Relaxed structures from a DFT study of gaseous SiCpCl3; name: trichloro(cyclopentadienyl)silane

They can include metastable forms and fragments. An ion may have rearranged or come apart. Learned potentials proposed many of the starting structures.

The neutral form of SiCpCl3 (5 C, 3 Cl, 5 H and 1 Si atoms, singlet), relaxed in ωB97X-D3(BJ):
14
pbc="F F F"
Si -0.282 -1.77 0.355
C 0.237 1.381 -1.206
C 0.984 0.298 -0.882
C 0.611 -0.144 0.5
C -0.379 0.885 0.953
C -0.608 1.744 -0.068
H 0.253 1.906 -2.164
H 1.708 -0.219 -1.514
H 1.456 -0.326 1.186
H -0.853 0.884 1.936
H -1.314 2.578 -0.057
Cl -0.908 -2.376 2.196
Cl -1.89 -1.652 -0.868
Cl 0.986 -3.189 -0.368

The cation of SiCpCl3 (5 C, 3 Cl, 5 H and 1 Si atoms, charge +1, doublet), relaxed in ωB97X-D3(BJ):
14
pbc="F F F"
Si -0.318 -1.868 0.361
C 0.195 1.408 -1.205
C 0.984 0.295 -0.848
C 0.598 -0.173 0.498
C -0.346 0.868 0.949
C -0.612 1.756 -0.114
H 0.218 1.912 -2.173
H 1.748 -0.175 -1.475
H 1.424 -0.417 1.188
H -0.787 0.918 1.949
H -1.328 2.58 -0.083
Cl -0.909 -2.343 2.214
Cl -1.876 -1.592 -0.876
Cl 1.008 -3.169 -0.386

The anion of SiCpCl3 (5 C, 3 Cl, 5 H and 1 Si atoms, charge -1, doublet), relaxed in ωB97X-D3(BJ):
14
pbc="F F F"
Si -0.034 -1.983 0.199
C 0.352 1.569 -0.959
C 1.075 0.623 -0.307
C 0.189 -0.113 0.63
C -1.126 0.577 0.493
C -1.025 1.535 -0.464
H 0.719 2.228 -1.751
H 2.124 0.37 -0.471
H 0.563 -0.186 1.663
H -2.017 0.295 1.058
H -1.838 2.174 -0.823
Cl -0.867 -2.5 2.286
Cl -0.06 -1.882 -2.029
Cl 1.943 -2.707 0.475
